Relaxed point defects in K2HfTe3 (P21/m)

Each is one defect in a periodic cell, named by the atoms that it adds and removes. Nearby atoms may have rearranged, and its site needn't be the most stable one. Unless it was free, the lattice is the bulk crystal's, which may come from another functional.

K in place of one Hf atom (Hf7K17Te24, charge -3), relaxed in r2SCAN+rVV10:
48
Lattice="8.4836 -8.5357 0.1304 -8.4836 -8.5357 -0.1304 -7.3171 0 -11.4638" pbc="T T T"
Te -9.917 -11.664 -11.345
Te -9.955 -7.468 -11.334
Te -9.918 -3.257 -11.348
Te -1.399 -7.469 -11.171
K -6.815 -7.477 -9.957
K -6.785 -16.008 -9.746
K -6.803 -11.796 -9.702
K -6.806 -3.142 -9.701
Hf -10.924 -9.586 -9.505
Hf -2.482 -9.6 -9.527
Hf -10.924 -5.337 -9.515
Hf -2.479 -5.327 -9.534
Te -3.98 -7.464 -8.198
Te -12.334 -7.461 -8.118
Te -3.807 -11.757 -7.981
Te -3.809 -3.174 -7.98
Te -8.675 -9.565 -7.931
Te -0.272 -9.573 -7.895
Te -8.676 -5.373 -7.937
Te -0.273 -5.365 -7.895
K -5.759 -9.59 -5.964
K -5.765 -5.359 -5.97
K -5.838 -13.866 -5.918
K 2.635 -9.609 -5.786
K -1.855 -7.462 -5.654
K -1.371 -11.541 -5.463
K -10.068 -7.463 -5.493
K -1.367 -3.39 -5.463
Te 0.852 -7.459 -3.952
Te -3.268 -13.504 -3.557
Te -7.058 -11.658 -3.584
Te -7.139 -7.47 -3.573
Te -3.288 -1.439 -3.576
Te 1.42 -11.818 -3.461
Te -3.47 -5.432 -3.352
Te -3.466 -9.521 -3.348
K 3.527 -7.472 -2.104
Hf -4.803 -11.755 -2.039
Hf -4.904 -7.477 -1.982
Hf 3.68 -11.733 -1.922
K -0.44 -9.571 -1.755
K -0.443 -5.359 -1.747
K -0.526 -13.855 -1.599
K -0.539 -1.079 -1.615
Te -5.826 -9.578 -0.161
Te 2.658 -13.903 -0.032
Te 2.591 -9.849 -0.003
Te 2.583 -5.103 0.003

K in place of one Hf atom (Hf7K17Te24, charge -2, atomic moments summing to 0.6 μB), relaxed in r2SCAN+rVV10:
48
Lattice="8.4836 -8.5357 0.1304 -8.4836 -8.5357 -0.1304 -7.3171 0 -11.4638" pbc="T T T"
Te -9.92 -11.693 -11.331
Te -9.973 -7.465 -11.323
Te -9.91 -3.233 -11.327
Te -1.374 -7.475 -11.162
K -6.823 -7.471 -9.918
K -6.784 -16.008 -9.768
K -6.807 -11.796 -9.69
K -6.813 -3.133 -9.685
Hf -10.927 -9.605 -9.512
Hf -2.47 -9.585 -9.509
Hf -2.476 -5.359 -9.524
Hf -10.928 -5.327 -9.513
Te -12.339 -7.465 -8.154
Te -3.985 -7.465 -8.191
Te -3.805 -11.744 -7.997
Te -3.809 -3.192 -8.004
Te -8.69 -9.57 -7.942
Te -0.263 -9.553 -7.855
Te -8.686 -5.367 -7.941
Te -0.268 -5.378 -7.871
K -5.757 -13.88 -6.006
K -5.785 -9.615 -5.969
K -5.784 -5.327 -5.976
K 2.74 -9.616 -5.879
K -1.894 -7.457 -5.648
K -1.404 -11.565 -5.491
K -10.071 -7.462 -5.512
K -1.402 -3.361 -5.497
Te 0.902 -7.493 -3.932
Te -3.264 -13.514 -3.564
Te -7.07 -11.826 -3.614
Te -7.14 -7.455 -3.599
Te -3.276 -1.423 -3.57
Te 1.41 -11.64 -3.477
Te -3.49 -5.409 -3.351
Te -3.492 -9.535 -3.347
K 3.59 -7.468 -2.058
Hf -4.783 -11.79 -2.021
Hf -4.926 -7.471 -1.978
Hf 3.708 -11.691 -1.891
K -0.504 -5.381 -1.663
K -0.511 -13.826 -1.622
K -0.505 -9.559 -1.65
K -0.507 -1.106 -1.641
Te -5.836 -9.596 -0.19
Te 2.654 -13.88 -0.048
Te 2.59 -9.829 0.012
Te 2.575 -5.117 0.012

Hf in place of one Te atom (Hf9K16Te23, charge +2, atomic moments summing to 1.1 μB), relaxed in r2SCAN+rVV10:
48
Lattice="8.4836 -8.5357 0.1304 -8.4836 -8.5357 -0.1304 -7.3171 0 -11.4638" pbc="T T T"
Te -1.441 -7.467 -11.287
Hf -10.824 -7.466 -10.126
K -6.768 -11.775 -9.859
K -6.465 -7.475 -9.866
K -6.768 -3.161 -9.878
K -6.886 -16.007 -9.825
Hf -11.116 -10.376 -9.703
Hf -2.637 -13.103 -9.557
Hf -2.423 -9.432 -9.416
Hf -2.423 -5.494 -9.417
Te -8.888 -9.319 -8.554
Te -8.874 -5.611 -8.561
Te -4.107 -15.973 -7.977
Te -3.99 -11.45 -7.869
Te -0.195 -9.683 -7.852
Te -3.829 -7.465 -7.913
Te -3.998 -3.482 -7.888
Te -0.194 -5.266 -7.847
K -5.858 -13.838 -5.934
K -5.892 -9.555 -5.929
K -5.887 -5.378 -5.933
K 2.629 -9.632 -5.817
K -10.032 -7.448 -5.738
K -1.439 -11.84 -5.518
K -1.404 -7.469 -5.476
K -1.436 -3.092 -5.523
Te -7.007 -7.468 -3.601
Te -3.418 -13.921 -3.459
Te -7.074 -11.728 -3.513
Te 1.415 -11.739 -3.389
Te -3.337 -9.641 -3.433
Te 1.363 -7.47 -3.409
Te -3.332 -5.307 -3.429
Te 5.061 -9.565 -3.341
Hf -4.684 -7.472 -2.202
Hf -4.772 -11.803 -2.083
Hf 3.719 -11.684 -1.958
Hf 3.617 -7.48 -1.918
K -0.423 -13.969 -1.707
K -0.434 -0.965 -1.709
K -0.525 -9.582 -1.525
K -0.52 -5.358 -1.519
Te -5.633 -9.476 -0.236
Te 2.853 -14 -0.102
Te -2.534 -12.012 -0.052
Te 2.697 -9.634 -0.11
Te 2.7 -5.318 -0.111
Te -2.545 -2.931 -0.049

Hf in place of one Te atom (Hf9K16Te23, charge +4), relaxed in r2SCAN+rVV10:
48
Lattice="8.4836 -8.5357 0.1304 -8.4836 -8.5357 -0.1304 -7.3171 0 -11.4638" pbc="T T T"
Te -1.438 -7.463 -11.274
K -6.751 -11.784 -9.882
Hf -11.034 -7.46 -9.899
K -6.741 -3.149 -9.912
K -6.884 -16.009 -9.779
Hf -11.116 -10.416 -9.761
K -6.428 -7.479 -9.834
Hf -2.626 -13.042 -9.64
Hf -2.392 -9.406 -9.396
Hf -2.387 -5.521 -9.39
Te -8.942 -9.291 -8.652
Te -8.932 -5.638 -8.677
Te -3.957 -11.468 -7.901
Te -0.183 -9.718 -7.851
Te -3.788 -7.465 -7.881
Te -3.961 -3.473 -7.911
Te -4.223 -16.019 -7.76
Te -0.177 -5.247 -7.839
K -5.882 -9.637 -5.957
K -5.887 -5.298 -5.97
K -5.907 -13.796 -5.856
K -10.03 -7.447 -5.783
K 2.557 -9.689 -5.731
K -1.437 -11.832 -5.483
K -1.372 -7.475 -5.453
K -1.43 -3.097 -5.494
Te -7.111 -7.459 -3.81
Te -3.41 -13.942 -3.463
Te -7.068 -11.71 -3.442
Te -3.353 -9.618 -3.427
Te 1.345 -7.467 -3.372
Te -3.336 -5.324 -3.419
Te 1.414 -11.764 -3.32
Te 5.067 -9.544 -3.35
Hf -4.842 -7.464 -2.432
Hf -4.737 -11.861 -2.09
Hf 3.75 -11.631 -1.972
Hf 3.594 -7.483 -1.911
K -0.41 -14.019 -1.72
K -0.418 -0.906 -1.739
K -0.497 -9.597 -1.498
K -0.49 -5.34 -1.483
Te -5.512 -9.346 -0.263
Te -5.524 -5.573 -0.261
Te -2.509 -12.064 -0.061
Te 2.729 -9.634 -0.087
Te 2.734 -5.323 -0.082
Te -2.511 -2.858 -0.077

Hf in place of one Te atom (Hf9K16Te23, charge -2), loosely relaxed in r2SCAN+rVV10:
48
Lattice="8.4836 -8.5357 0.1304 -8.4836 -8.5357 -0.1304 -7.3171 0 -11.4638" pbc="T T T"
Te -9.91 -11.725 -11.354
Te -9.919 -3.203 -11.34
Te -1.481 -7.466 -11.192
K -6.828 -7.465 -9.911
K -6.873 -16.006 -9.768
K -6.734 -11.819 -9.786
K -6.749 -3.122 -9.788
Hf -10.858 -9.349 -9.612
Hf -10.849 -5.612 -9.637
Hf -2.454 -9.686 -9.371
Hf -2.454 -5.205 -9.388
Te -3.799 -11.845 -8.062
Te -12.513 -7.471 -8.14
Te -3.849 -7.451 -8.091
Te -3.828 -3.097 -8.068
Te -8.607 -9.559 -8.029
Te -8.612 -5.374 -8.024
Te -0.21 -9.62 -7.78
Te -0.214 -5.308 -7.788
K -5.688 -9.635 -6.087
K -5.7 -5.31 -6.078
K -5.808 -13.876 -5.942
K 2.68 -9.606 -5.805
K -10.266 -7.454 -5.791
K -1.469 -11.816 -5.468
K -1.502 -7.46 -5.471
K -1.457 -3.104 -5.47
Te -7.526 -7.498 -4.067
Te -6.979 -11.656 -3.576
Te -3.435 -13.88 -3.389
Te 1.508 -11.828 -3.441
Te 1.381 -7.469 -3.36
Te 5.054 -9.602 -3.256
Te -3.353 -9.443 -3.193
Te -3.355 -5.488 -3.195
Hf -5.367 -7.465 -2.463
Hf -4.763 -11.755 -1.947
Hf 3.741 -11.729 -1.826
Hf 3.676 -7.474 -1.809
K -0.515 -13.939 -1.661
K -0.349 -9.761 -1.599
K -0.363 -5.176 -1.59
K -0.517 -1.019 -1.643
Hf -3.332 -7.498 -0.511
Te -5.741 -9.402 -0.323
Te 2.757 -14.093 -0.181
Te 2.693 -9.657 -0.035
Te 2.685 -5.286 -0.038

Hf in place of one Te atom (Hf9K16Te23, charge +3, atomic moments summing to 0.6 μB), relaxed in r2SCAN+rVV10:
48
Lattice="8.4836 -8.5357 0.1304 -8.4836 -8.5357 -0.1304 -7.3171 0 -11.4638" pbc="T T T"
Te -1.418 -7.463 -11.306
K -6.75 -11.769 -9.865
Hf -10.998 -7.466 -9.865
K -6.471 -7.474 -9.876
K -6.745 -3.161 -9.88
K -6.887 -16.002 -9.773
Hf -11.09 -10.471 -9.706
Hf -2.608 -12.999 -9.586
Hf -2.412 -9.391 -9.423
Hf -2.41 -5.519 -9.422
Te -8.935 -9.295 -8.572
Te -8.931 -5.631 -8.59
Te -3.985 -11.436 -7.874
Te -0.188 -9.71 -7.86
Te -3.837 -7.461 -7.91
Te -0.185 -5.236 -7.851
Te -3.99 -3.5 -7.876
Te -4.216 -16.023 -7.751
K -5.92 -9.583 -5.991
K -5.913 -5.357 -5.991
K -5.907 -13.769 -5.884
K 2.554 -9.712 -5.752
K -10.05 -7.448 -5.728
K -1.441 -11.826 -5.504
K -1.388 -7.467 -5.504
K -1.439 -3.111 -5.503
Te -7.111 -7.466 -3.756
Te -3.409 -13.926 -3.472
Te -7.044 -11.678 -3.471
Te -3.362 -9.601 -3.45
Te 5.065 -9.561 -3.356
Te 1.364 -7.468 -3.405
Te -3.347 -5.348 -3.43
Te 1.438 -11.796 -3.346
Hf -4.839 -7.471 -2.382
Hf -4.722 -11.837 -2.086
Hf 3.763 -11.653 -1.961
Hf 3.615 -7.481 -1.915
K -0.408 -14.007 -1.7
K -0.417 -0.924 -1.711
K -0.481 -9.627 -1.576
K -0.469 -5.309 -1.559
Te -5.481 -9.366 -0.226
Te -5.5 -5.569 -0.222
Te -2.483 -12.038 -0.08
Te 2.716 -9.637 -0.108
Te 2.719 -5.311 -0.108
Te -2.49 -2.891 -0.086

Hf in place of one Te atom (Hf9K16Te23, charge +1, atomic moments summing to 0.5 μB), loosely relaxed in r2SCAN+rVV10:
48
Lattice="8.4836 -8.5357 0.1304 -8.4836 -8.5357 -0.1304 -7.3171 0 -11.4638" pbc="T T T"
Te -9.897 -11.93 -11.473
Te -9.91 -3.025 -11.459
Te -1.453 -7.465 -11.25
Hf -10.701 -7.472 -10.304
K -6.774 -11.783 -9.856
K -6.776 -3.157 -9.876
K -6.875 -16.005 -9.811
K -6.44 -7.47 -9.846
Hf -11.145 -10.22 -9.631
Hf -2.675 -13.271 -9.472
Hf -2.434 -9.505 -9.413
Hf -2.436 -5.415 -9.411
Te -8.828 -9.33 -8.498
Te -8.814 -5.597 -8.498
Te -12.495 -7.431 -8.196
Te -4.004 -11.467 -7.859
Te -3.799 -7.464 -7.927
Te -4.022 -3.456 -7.882
Te -0.187 -9.677 -7.847
Te -0.192 -5.267 -7.838
K -5.817 -13.858 -5.964
K -5.9 -9.53 -5.953
K -5.894 -5.408 -5.961
K 2.679 -9.602 -5.849
K -10.04 -7.446 -5.74
K -1.436 -11.855 -5.539
K -1.399 -7.469 -5.477
K -1.438 -3.074 -5.546
Te -7.057 -7.471 -3.599
Te -7.079 -11.734 -3.539
Te -3.348 -9.637 -3.452
Te -3.347 -5.311 -3.452
Te -3.415 -13.911 -3.444
Te 1.42 -11.736 -3.418
Te 1.377 -7.471 -3.404
Te 5.07 -9.572 -3.323
Hf -4.71 -7.473 -2.215
Hf -4.787 -11.78 -2.073
Hf 3.71 -11.704 -1.947
Hf 3.639 -7.482 -1.903
K -0.451 -13.94 -1.674
K -0.466 -1 -1.666
K -0.534 -9.594 -1.538
K -0.532 -5.352 -1.537
Te -5.663 -9.478 -0.259
Te 2.828 -14 -0.125
Te 2.681 -9.643 -0.113
Te 2.688 -5.31 -0.117

Hf in place of one Te atom (Hf9K16Te23, charge -1, atomic moments summing to 0.6 μB), loosely relaxed in r2SCAN+rVV10:
48
Lattice="8.4836 -8.5357 0.1304 -8.4836 -8.5357 -0.1304 -7.3171 0 -11.4638" pbc="T T T"
Te -9.921 -11.71 -11.34
Te -9.924 -3.227 -11.329
Te -1.471 -7.466 -11.187
K -6.808 -7.468 -9.91
K -6.863 -16.007 -9.768
K -6.738 -11.816 -9.785
K -6.748 -3.125 -9.788
Hf -10.86 -9.35 -9.609
Hf -10.863 -5.591 -9.612
Hf -2.45 -9.666 -9.371
Hf -2.449 -5.236 -9.382
Te -3.802 -11.841 -8.064
Te -12.501 -7.472 -8.145
Te -3.844 -7.458 -8.066
Te -3.819 -3.09 -8.082
Te -8.618 -9.545 -8.043
Te -8.623 -5.389 -8.039
Te -0.214 -9.625 -7.787
Te -0.215 -5.307 -7.791
K -5.701 -9.639 -6.084
K -5.707 -5.307 -6.084
K -5.812 -13.881 -5.93
K 2.676 -9.606 -5.798
K -10.269 -7.457 -5.779
K -1.462 -11.819 -5.466
K -1.496 -7.46 -5.457
K -1.449 -3.101 -5.471
Te -7.528 -7.495 -4.06
Te -6.988 -11.643 -3.585
Te 1.504 -11.838 -3.453
Te -3.417 -13.88 -3.403
Te 1.364 -7.469 -3.366
Te 5.069 -9.605 -3.276
Te -3.364 -9.443 -3.161
Te -3.366 -5.487 -3.173
Hf -5.381 -7.459 -2.463
Hf -4.786 -11.82 -1.955
Hf 3.717 -11.666 -1.833
Hf 3.672 -7.475 -1.827
K -0.514 -13.929 -1.655
K -0.334 -9.771 -1.611
K -0.347 -5.169 -1.608
K -0.518 -1.025 -1.639
Hf -3.312 -7.493 -0.567
Te -5.711 -9.412 -0.328
Te 2.783 -14.076 -0.178
Te 2.68 -9.64 -0.018
Te 2.676 -5.305 -0.02

Hf in place of one Te atom (Hf9K16Te23, charge -3, atomic moments summing to 0.6 μB), loosely relaxed in r2SCAN+rVV10:
48
Lattice="8.4836 -8.5357 0.1304 -8.4836 -8.5357 -0.1304 -7.3171 0 -11.4638" pbc="T T T"
Te -9.858 -11.927 -11.461
Te -13.202 -9.673 -11.533
Te -9.859 -3.034 -11.465
Te -4.712 -13.811 -11.402
Te -1.531 -7.477 -11.333
Te -9.9 -7.479 -11.213
K -7.208 -16.012 -9.903
Hf -12.362 -7.464 -9.863
K -6.811 -11.71 -9.703
K -6.792 -7.485 -9.684
K -6.814 -3.256 -9.719
Hf -10.782 -9.998 -9.59
Hf -10.789 -4.936 -9.574
Hf -2.496 -9.516 -9.459
Hf -2.504 -5.435 -9.451
Te -3.883 -11.62 -7.965
Te -3.905 -7.481 -7.97
Te -3.889 -3.319 -7.988
Te -8.675 -9.619 -7.838
Te -0.26 -9.626 -7.827
Te -8.674 -5.343 -7.838
Te -0.266 -5.339 -7.82
K -5.802 -13.877 -6.074
K 2.697 -9.607 -5.959
K -5.785 -9.574 -5.869
K -10.455 -7.477 -5.918
K -5.778 -5.387 -5.881
K -1.556 -7.488 -5.459
K -1.508 -11.713 -5.383
K -1.516 -3.246 -5.396
Te -7.047 -11.769 -3.573
Te 1.442 -11.726 -3.452
Te -7.038 -7.476 -3.497
Te 1.343 -7.487 -3.525
Te -3.518 -13.892 -3.447
Te -3.409 -9.575 -3.322
Te 4.989 -9.622 -3.314
Te -3.396 -5.395 -3.34
Hf 3.595 -7.524 -1.95
Hf -4.824 -11.62 -1.881
K -0.503 -13.916 -1.771
Hf 3.662 -11.903 -1.772
Hf -4.825 -7.464 -1.813
K -0.496 -1.041 -1.765
K -0.488 -9.621 -1.617
K -0.484 -5.339 -1.614
Te 2.613 -9.603 -0.084
Te 2.625 -5.375 -0.086

Hf in place of one K atom (Hf9K15Te24, charge +3), loosely relaxed in r2SCAN+rVV10:
48
Lattice="8.4836 -8.5357 0.1304 -8.4836 -8.5357 -0.1304 -7.3171 0 -11.4638" pbc="T T T"
Te -13.39 -9.453 -11.463
Te -10.034 -11.627 -11.413
Te -10.022 -3.295 -11.402
Te -4.892 -14.011 -11.33
Te -10.057 -7.462 -11.25
K -6.743 -11.462 -9.837
K -6.745 -3.477 -9.842
K -6.798 -7.473 -9.676
Hf -6.31 -16 -9.643
Hf -2.393 -9.546 -9.621
Hf -2.407 -5.374 -9.617
Hf -10.957 -9.665 -9.531
Hf -10.951 -5.252 -9.52
Te -8.231 -14.087 -8.554
Te 0.262 -9.382 -8.415
Te -3.662 -7.46 -8.093
Te -3.754 -3.382 -8.05
Te -4.061 -15.997 -7.964
Te -3.744 -11.537 -8.046
Te -8.817 -9.609 -7.884
Te -8.811 -5.342 -7.879
K -5.801 -13.698 -5.999
K 2.702 -9.777 -5.859
K -5.814 -9.538 -5.911
K -5.807 -5.402 -5.914
K -1.343 -7.463 -5.609
K -10.005 -7.476 -5.489
K -1.45 -11.582 -5.446
K -1.467 -3.347 -5.446
Te 1.431 -7.471 -3.599
Te -3.442 -13.83 -3.483
Te -7.128 -11.734 -3.535
Te -7.155 -7.462 -3.5
Te 1.363 -11.733 -3.407
Te 5.044 -9.669 -3.337
Te -3.513 -9.578 -3.306
Te -3.508 -5.374 -3.309
Hf -4.842 -11.832 -2.104
Hf 3.636 -11.672 -1.959
Hf -4.929 -7.473 -1.967
Hf 3.637 -7.484 -2.028
K -0.507 -9.487 -1.651
K -0.505 -5.443 -1.65
K -0.552 -13.79 -1.602
K -0.551 -1.132 -1.605
Te 2.709 -9.542 -0.132
Te 2.708 -5.416 -0.14
Te 5.886 -7.464 0.029

Hf in place of one K atom (Hf9K15Te24, charge +2, atomic moments summing to 0.6 μB), loosely relaxed in r2SCAN+rVV10:
48
Lattice="8.4836 -8.5357 0.1304 -8.4836 -8.5357 -0.1304 -7.3171 0 -11.4638" pbc="T T T"
Te -13.35 -9.531 -11.477
Te -4.859 -13.932 -11.352
Te -10.011 -11.617 -11.407
Te -9.992 -3.305 -11.398
Te -10.044 -7.457 -11.262
K -6.757 -11.469 -9.82
K -6.753 -3.466 -9.834
Hf -6.284 -15.993 -9.736
K -6.793 -7.471 -9.688
Hf -2.377 -9.556 -9.608
Hf -2.388 -5.368 -9.607
Hf -10.966 -9.648 -9.537
Hf -10.953 -5.259 -9.522
Te -8.255 -14.134 -8.545
Te 0.238 -9.336 -8.407
Te -3.686 -7.46 -8.11
Te -3.755 -3.374 -8.056
Te -4.065 -15.99 -8.011
Te -3.747 -11.543 -8.044
Te -8.823 -9.601 -7.873
Te -8.811 -5.336 -7.866
K -5.798 -13.709 -6.005
K 2.705 -9.768 -5.873
K -5.81 -9.529 -5.91
K -5.802 -5.409 -5.912
K -1.334 -7.467 -5.651
K -10.056 -7.471 -5.468
K -1.471 -11.57 -5.441
K -1.478 -3.361 -5.449
Te 1.443 -7.475 -3.597
Te -3.46 -13.788 -3.454
Te -7.126 -11.728 -3.548
Te -7.176 -7.461 -3.494
Te 1.363 -11.741 -3.417
Te 5.029 -9.719 -3.31
Te -3.508 -9.532 -3.316
Te -3.499 -5.424 -3.318
Hf -4.861 -11.735 -2.068
Hf 3.669 -7.494 -2.028
Hf 3.612 -11.782 -1.917
Hf -4.996 -7.471 -1.893
K -0.501 -9.49 -1.661
K -0.493 -5.441 -1.666
K -0.555 -13.783 -1.6
K -0.546 -1.14 -1.603
Te 2.723 -9.551 -0.137
Te 2.728 -5.409 -0.144
Te 5.911 -7.467 0.051

One K vacancy (Hf16K31Te48, charge -1), relaxed in r2SCAN+rVV10:
95
Lattice="-7.3171 8.5357 -11.4638 -7.3171 -8.5357 -11.4638 -16.9673 0 -0.2608" pbc="T T T"
K -22.616 1.066 -21.417
Hf -26.73 -1.036 -21.158
Hf -18.234 -1.042 -21.002
Te -28.221 1.066 -19.903
Te -19.711 1.067 -19.655
Te -24.505 -1.065 -19.571
Te -16.025 -0.962 -19.481
K -21.601 -1.08 -17.571
K -21.6 3.214 -17.569
K -13.127 -1.023 -17.521
K -13.127 3.153 -17.52
K -25.815 -3.204 -17.189
K -25.866 1.068 -17.244
K -17.321 -3.155 -17.099
K -17.371 1.067 -17.054
Te -22.917 -3.238 -15.184
Te -22.925 1.066 -15.204
Te -22.917 5.372 -15.184
Te -14.402 -3.187 -15.102
Te -14.422 1.065 -15.077
Te -14.403 5.321 -15.103
Te -19.232 -5.327 -15.004
Te -19.267 -1.072 -14.969
Te -19.266 3.206 -14.97
Te -10.773 -1.065 -14.867
Te -10.773 3.2 -14.867
Te -10.735 -5.336 -14.823
Hf -20.687 -3.242 -13.618
Hf -20.7 1.066 -13.626
Hf -20.687 5.374 -13.617
Hf -12.196 -3.208 -13.502
Hf -12.195 1.067 -13.508
Hf -12.196 5.341 -13.502
K -24.801 -1.083 -13.364
K -24.801 3.22 -13.366
K -16.298 -5.327 -13.265
K -24.748 -5.425 -13.238
K -16.312 -1.072 -13.243
K -16.311 3.206 -13.247
Te -21.604 -5.367 -11.814
Te -21.648 -1.081 -11.809
Te -21.649 3.216 -11.808
Te -21.604 7.501 -11.813
Te -13.169 -5.323 -11.69
Te -13.151 -1.063 -11.689
Te -13.151 3.199 -11.688
Te -13.169 7.459 -11.691
Te -18.415 -7.47 -11.525
Te -18.445 -3.202 -11.506
Te -18.46 1.065 -11.506
Te -18.444 5.334 -11.506
Te -10.024 -7.469 -11.359
Te -9.974 -3.209 -11.372
Te -9.968 1.067 -11.373
Te -9.974 5.341 -11.373
K -15.295 1.066 -9.952
K -15.301 -3.201 -9.947
K -15.3 5.337 -9.946
K -6.813 -3.326 -9.81
K -6.814 1.065 -9.821
K -6.814 5.457 -9.812
Hf -19.413 -5.366 -9.694
Hf -19.411 -1.078 -9.693
Hf -19.411 3.212 -9.693
Hf -10.917 -1.084 -9.556
Hf -10.917 3.219 -9.555
Hf -10.917 -5.358 -9.538
Te -20.83 -3.21 -8.334
Te -20.834 1.066 -8.333
Te -20.83 5.342 -8.334
Te -12.364 -3.192 -8.203
Te -12.343 1.066 -8.209
Te -12.363 5.325 -8.202
Te -17.187 -5.336 -8.108
Te -17.19 -1.062 -8.109
Te -17.19 3.197 -8.109
Te -8.708 -5.44 -8.015
Te -8.683 -1.093 -7.991
Te -8.682 3.227 -7.991
K -14.261 -1.07 -6.126
K -14.259 3.203 -6.126
K -5.763 -1.076 -5.99
K -5.763 3.207 -5.99
K -18.497 -3.197 -5.726
K -18.488 1.066 -5.718
K -10.005 -3.245 -5.635
K -9.997 1.068 -5.619
Te -15.559 1.066 -3.761
Te -7.087 1.066 -3.63
Te -11.914 -1.075 -3.54
Te -3.418 -1.065 -3.36
Hf -13.352 1.066 -2.169
Hf -4.877 1.066 -2.018
K -8.981 -1.075 -1.8
K -17.431 -0.975 -1.772
